Relaxed structures: Fm-3m KF(100) on P42/nmc HfO2(001)

1 cell of KF(100) on 1 of HfO2(001), with [01-1] along [100]; the film is strained by −4.5% and −4.5% in the plane and +1.7% along its normal. The learned potential PET-MAD placed the film on the substrate, for up to three pairs of terminations. DFT then relaxed up to 6 Å on each side of the interface, with the rest of the substrate held and the rest of the film rigid, and the same atoms of each slab alone.

The interface (7 F, 7 Hf, 7 K and 14 O atoms), relaxed in r2SCAN+rVV10:
35
Lattice="3.5642 0 0 0 3.5642 0 0 0 50.4" pbc="T T F"
O 1.755 0.008 7.269
Hf 1.76 1.789 8.213
O 3.543 1.791 9.146
O 1.761 0.007 9.878
Hf 3.541 0.001 10.851
O 3.56 1.783 11.85
O 1.784 0 12.447
Hf 1.782 1.782 13.461
O 0 1.782 14.499
O 1.782 0 14.999
Hf 0 0 16.037
O 0 1.782 17.075
O 1.782 0 17.575
Hf 1.782 1.782 18.613
O 0 1.818 19.62
O 1.795 0.041 20.227
Hf 3.556 0.039 21.215
O 0.214 1.821 22.167
O 2.166 0.04 23.005
Hf 2.337 1.822 23.916
O 0.527 1.821 24.801
K 0.529 0.051 27.018
F 2.31 1.834 26.952
F 0.526 0.056 29.677
K 2.308 1.838 29.665
K 0.525 0.059 32.353
F 2.307 1.841 32.353
F 0.525 0.059 35.036
K 2.307 1.841 35.036
K 0.525 0.059 37.719
F 2.307 1.841 37.719
F 0.534 0.067 40.411
K 2.316 1.848 40.407
K 0.526 0.059 43.099
F 2.308 1.841 43.077

The strained slab of Fm-3m KF(100) alone (7 F and 7 K atoms), relaxed in r2SCAN+rVV10:
14
Lattice="3.5642 0 0 0 3.5642 0 0 0 30.24" pbc="T T F"
K 0.516 0.071 7.049
F 2.296 1.854 7.074
F 0.517 0.072 9.754
K 2.3 1.853 9.761
K 0.522 0.067 12.446
F 2.304 1.849 12.446
F 0.522 0.067 15.129
K 2.304 1.849 15.129
K 0.522 0.067 17.812
F 2.304 1.849 17.812
F 0.531 0.075 20.504
K 2.313 1.856 20.5
K 0.523 0.067 23.191
F 2.305 1.849 23.169
